Relaxed structures: Fm-3m TiN(100) on Pm-3m BaZrO3(100)

10 cells of TiN(100) on 5 of BaZrO3(100), with [021] along [012]; the film is strained by −0.9% and −0.9% in the plane and +0.5% along its normal. The learned potential PET-MAD placed the film on the substrate, for up to three pairs of terminations. DFT then relaxed up to 6 Å on each side of the interface, with the rest of the substrate held and the rest of the film rigid, and the same atoms of each slab alone.

The strained slab of Fm-3m TiN(100) alone (60 N and 60 Ti atoms), relaxed in r2SCAN+rVV10:
120
Lattice="4.1947 8.3894 0 -8.3894 4.1947 0 0 0 24" pbc="T T F"
N -1.875 1.47 6.656
N 1.481 3.987 6.656
N -1.456 4.406 6.656
N -4.392 4.826 6.656
N -7.328 5.245 6.656
N 1.9 6.923 6.656
N -1.036 7.343 6.656
N -3.973 7.762 6.656
N -0.617 10.279 6.656
N -3.553 10.698 6.656
Ti -0.197 2.729 6.838
Ti -3.134 3.148 6.838
Ti -6.07 3.567 6.838
Ti 0.222 5.665 6.838
Ti -2.714 6.084 6.838
Ti -5.65 6.504 6.838
Ti 3.578 8.181 6.838
Ti 0.642 8.601 6.838
Ti -2.295 9.021 6.838
Ti -5.231 9.44 6.838
N -0.197 2.729 8.82
N -3.133 3.148 8.82
N -6.07 3.568 8.82
N 0.222 5.665 8.82
N -2.714 6.085 8.82
N -5.65 6.504 8.82
N 3.578 8.182 8.82
N 0.642 8.601 8.82
N -2.294 9.021 8.82
N -5.231 9.44 8.82
Ti -1.875 1.47 8.865
Ti 1.481 3.987 8.865
Ti -1.456 4.406 8.865
Ti -4.392 4.826 8.864
Ti -7.328 5.246 8.864
Ti 1.9 6.923 8.864
Ti -1.036 7.343 8.864
Ti -3.972 7.762 8.865
Ti -0.616 10.279 8.864
Ti -3.553 10.699 8.864
Ti -0.197 2.729 10.91
Ti -3.133 3.148 10.91
Ti -6.07 3.568 10.91
Ti 0.223 5.665 10.91
Ti -2.714 6.085 10.91
Ti -5.65 6.504 10.91
Ti 3.578 8.182 10.91
Ti 0.642 8.601 10.91
Ti -2.294 9.021 10.91
Ti -5.23 9.44 10.91
N -1.875 1.47 10.977
N 1.481 3.987 10.977
N -1.455 4.407 10.977
N -4.391 4.826 10.977
N -7.328 5.246 10.977
N 1.9 6.923 10.977
N -1.036 7.343 10.977
N -3.972 7.762 10.977
N -0.616 10.279 10.977
N -3.553 10.699 10.977
N -0.196 2.728 13.048
N -3.132 3.148 13.048
N -6.068 3.567 13.048
N 0.224 5.665 13.048
N -2.713 6.084 13.048
N -5.649 6.503 13.048
N 3.579 8.181 13.048
N 0.643 8.601 13.048
N -2.293 9.02 13.048
N -5.23 9.44 13.048
Ti -1.876 1.471 13.078
Ti 1.48 3.988 13.078
Ti -1.456 4.408 13.078
Ti -4.392 4.827 13.078
Ti -7.329 5.247 13.078
Ti 1.9 6.924 13.078
Ti -1.037 7.344 13.078
Ti -3.973 7.763 13.078
Ti -0.617 10.28 13.078
Ti -3.553 10.7 13.078
N -1.873 1.469 15.185
Ti -0.198 2.728 15.164
Ti -3.134 3.147 15.164
Ti -6.07 3.567 15.164
N 1.482 3.986 15.185
N -1.454 4.406 15.185
N -4.39 4.825 15.185
N -7.327 5.245 15.185
Ti 0.222 5.664 15.164
Ti -2.715 6.084 15.164
Ti -5.651 6.503 15.164
N 1.902 6.923 15.185
N -1.035 7.342 15.185
N -3.971 7.761 15.185
Ti 3.578 8.181 15.164
Ti 0.641 8.601 15.164
Ti -2.295 9.02 15.164
Ti -5.231 9.44 15.164
N -0.615 10.278 15.185
N -3.551 10.698 15.185
Ti -1.874 1.469 17.174
Ti 1.482 3.986 17.174
Ti -1.454 4.406 17.174
Ti -4.39 4.825 17.174
Ti -7.327 5.245 17.174
Ti 1.902 6.922 17.174
Ti -1.035 7.342 17.174
Ti -3.971 7.761 17.174
Ti -0.615 10.278 17.174
Ti -3.551 10.698 17.174
N -0.195 2.729 17.367
N -3.131 3.149 17.367
N -6.067 3.568 17.367
N 0.225 5.666 17.367
N -2.711 6.085 17.367
N -5.648 6.505 17.367
N 3.581 8.182 17.367
N 0.644 8.602 17.367
N -2.292 9.021 17.367
N -5.228 9.441 17.367

The interface (25 Ba, 60 N, 75 O, 60 Ti and 25 Zr atoms), relaxed in r2SCAN+rVV10:
245
Lattice="4.1947 8.3894 0 -8.3894 4.1947 0 0 0 46.08" pbc="T T F"
Zr -2.099 2.093 6.992
O 0.002 2.095 6.964
O -6.289 4.192 6.965
O -2.094 4.192 6.965
Zr -6.294 6.288 6.992
O -4.192 6.289 6.964
Zr -2.099 6.288 6.992
O 0.002 6.289 6.964
Zr 2.096 6.288 6.992
O -6.289 8.387 6.965
O -2.094 8.387 6.965
O 2.101 8.387 6.965
O -4.192 10.484 6.964
Zr -2.099 10.483 6.992
O 0.002 10.484 6.964
Ba -4.197 4.192 8.899
Ba -0.002 4.192 8.899
Ba -4.197 8.387 8.899
Ba -0.002 8.387 8.899
Ba 4.193 8.387 8.899
O -2.095 2.096 8.975
O -6.29 6.29 8.975
O -2.095 6.29 8.975
O 2.1 6.291 8.975
O -2.095 10.485 8.975
Zr -2.1 2.096 11.094
O 0.001 2.095 11.085
O -6.289 4.194 11.087
O -2.094 4.194 11.087
Zr -6.294 6.291 11.094
O -4.193 6.289 11.085
Zr -2.1 6.291 11.094
O 0.001 6.289 11.085
Zr 2.095 6.291 11.094
O -6.289 8.388 11.087
O -2.094 8.388 11.087
O 2.1 8.388 11.087
O -4.193 10.484 11.085
Zr -2.1 10.486 11.094
O 0.001 10.484 11.085
Ba 0 0 13.17
O -2.097 2.097 13.17
Ba -4.195 4.195 13.17
Ba 0 4.195 13.17
O -6.292 6.292 13.17
O -2.097 6.292 13.17
O 2.097 6.292 13.17
Ba -4.195 8.389 13.17
Ba 0 8.389 13.17
O -2.097 10.487 13.17
O -4.195 2.097 15.267
Zr -2.097 2.097 15.267
O 0 2.097 15.267
O -6.292 4.195 15.267
O -2.097 4.195 15.267
O 2.097 4.195 15.267
Zr -6.292 6.292 15.267
O -4.195 6.292 15.267
Zr -2.097 6.292 15.267
O 0 6.292 15.267
Zr 2.097 6.292 15.267
O -2.097 8.389 15.267
O 2.097 8.389 15.267
O -4.195 10.487 15.267
Zr -2.097 10.487 15.267
Ba 0 0 17.364
O -2.097 2.097 17.364
Ba -4.195 4.195 17.364
Ba 0 4.195 17.364
O -6.292 6.292 17.364
O -2.097 6.292 17.364
O 2.097 6.292 17.364
Ba -4.195 8.389 17.364
Ba 0 8.389 17.364
O -2.097 10.487 17.364
O -4.195 2.097 19.462
Zr -2.097 2.097 19.462
O 0 2.097 19.462
O -6.292 4.195 19.462
O -2.097 4.195 19.462
O 2.097 4.195 19.462
Zr -6.292 6.292 19.462
O -4.195 6.292 19.462
Zr -2.097 6.292 19.462
O 0 6.292 19.462
Zr 2.097 6.292 19.462
O -2.097 8.389 19.462
O 2.097 8.389 19.462
O -4.195 10.487 19.462
Zr -2.097 10.487 19.462
O -2.086 2.1 21.511
Ba -4.162 4.203 21.529
Ba -0.011 4.219 21.534
O 2.102 6.221 21.543
O -2.094 6.364 21.545
Ba -4.196 8.392 21.527
Ba 0.015 8.37 21.534
Ba 4.166 8.377 21.528
O -6.315 6.334 21.6
O -2.093 10.446 21.595
O -2.078 4.191 23.488
O 2.099 8.395 23.485
Zr -2.096 2.093 23.628
O -6.297 4.197 23.611
O -4.215 6.343 23.59
O -4.166 10.434 23.61
O -0.023 10.459 23.64
O 0.025 2.12 23.716
Zr -6.274 6.284 23.678
Zr -2.095 6.3 23.713
O 0.001 6.294 23.695
Zr 2.099 6.286 23.719
Zr -2.11 10.499 23.674
O 2.075 4.164 23.865
O -2.074 8.419 23.873
Ba -4.16 4.15 25.528
Ba -0.017 0.031 25.558
O -2.159 2.103 25.637
Ba -0.175 4.149 25.625
Ba -4.192 8.37 25.65
Ba 0.143 8.457 25.619
O -2.244 6.022 25.675
O 2.248 6.564 25.668
O -6.123 6.015 25.998
O -2.162 10.79 25.993
Ti -6.044 5.775 28.008
Ti -2.178 11.038 28.015
N -4.719 4.006 28.233
N -7.671 4.422 28.243
N -4.301 6.972 28.32
N -0.914 9.42 28.336
N -3.898 9.848 28.327
N 1.117 3.208 28.35
N -1.767 3.613 28.373
N 1.984 9.008 28.383
Ti -3.415 2.312 28.54
Ti -2.998 5.319 28.526
N 1.545 6.094 28.484
N -1.331 6.534 28.455
Ti -0.56 1.919 28.573
Ti 3.203 7.314 28.566
Ti -2.592 8.186 28.618
Ti -5.597 8.636 28.631
Ti -0.109 4.877 28.693
Ti 0.327 7.747 28.689
N -0.517 1.899 30.537
N -3.474 2.341 30.522
Ti -4.773 4.024 30.476
Ti -7.604 4.406 30.497
N -3.065 5.26 30.523
N -5.988 5.678 30.458
Ti -4.339 6.912 30.546
N 3.269 7.366 30.543
N -2.197 11.14 30.455
Ti 1.167 3.114 30.572
Ti -1.81 3.59 30.574
N -0.105 4.84 30.617
Ti 1.59 6.101 30.637
Ti -1.39 6.526 30.623
N 0.308 7.788 30.616
N -2.627 8.206 30.564
N -5.558 8.613 30.573
Ti 2.006 9.043 30.582
Ti -0.961 9.514 30.559
Ti -3.845 9.901 30.554
Ti -0.52 1.901 32.616
Ti -3.472 2.337 32.61
Ti -3.059 5.263 32.613
Ti -5.979 5.673 32.642
Ti 3.262 7.362 32.622
Ti -2.626 8.207 32.629
Ti -5.559 8.613 32.634
Ti -2.204 11.148 32.641
N 1.152 3.158 32.689
N -1.791 3.584 32.693
N -4.727 4.007 32.653
N -7.652 4.425 32.659
Ti -0.112 4.84 32.658
N 1.574 6.102 32.722
N -1.371 6.524 32.715
N -4.306 6.939 32.679
Ti 0.315 7.787 32.658
N 1.994 9.043 32.697
N -0.948 9.468 32.684
N -3.878 9.881 32.682
N -0.526 1.908 34.764
N -3.462 2.327 34.764
Ti 1.15 3.168 34.795
Ti -1.786 3.587 34.795
Ti -4.722 4.007 34.795
Ti -7.659 4.426 34.795
N -0.107 4.844 34.764
N -3.043 5.264 34.764
N -5.979 5.683 34.764
Ti 1.57 6.104 34.795
Ti -1.367 6.524 34.795
Ti -4.303 6.943 34.795
N 3.249 7.361 34.764
N 0.313 7.78 34.764
N -2.623 8.2 34.764
N -5.56 8.62 34.764
Ti 1.989 9.04 34.795
Ti -0.947 9.46 34.795
Ti -3.884 9.879 34.795
N -2.204 11.136 34.764
Ti -0.528 1.908 36.881
Ti -3.464 2.327 36.881
N 1.152 3.166 36.901
N -1.784 3.585 36.901
N -4.72 4.005 36.901
N -7.657 4.424 36.901
Ti -0.108 4.844 36.881
Ti -3.045 5.263 36.881
Ti -5.981 5.683 36.881
N 1.572 6.102 36.901
N -1.365 6.522 36.901
N -4.301 6.941 36.901
Ti 3.248 7.361 36.881
Ti 0.311 7.78 36.881
Ti -2.625 8.2 36.881
Ti -5.561 8.619 36.881
N 1.991 9.039 36.901
N -0.945 9.458 36.901
N -3.882 9.877 36.901
Ti -2.206 11.136 36.881
Ti 1.152 3.166 38.891
Ti -1.784 3.585 38.891
Ti -4.721 4.005 38.891
Ti -7.657 4.424 38.891
Ti 1.572 6.102 38.891
Ti -1.365 6.522 38.891
Ti -4.301 6.941 38.891
Ti 1.991 9.038 38.891
Ti -0.945 9.458 38.891
Ti -3.882 9.877 38.891
N -0.525 1.909 39.083
N -3.461 2.328 39.083
N -0.105 4.845 39.083
N -3.042 5.265 39.083
N -5.978 5.684 39.083
N 3.251 7.362 39.083
N 0.314 7.782 39.083
N -2.622 8.201 39.083
N -5.558 8.62 39.083
N -2.203 11.137 39.083
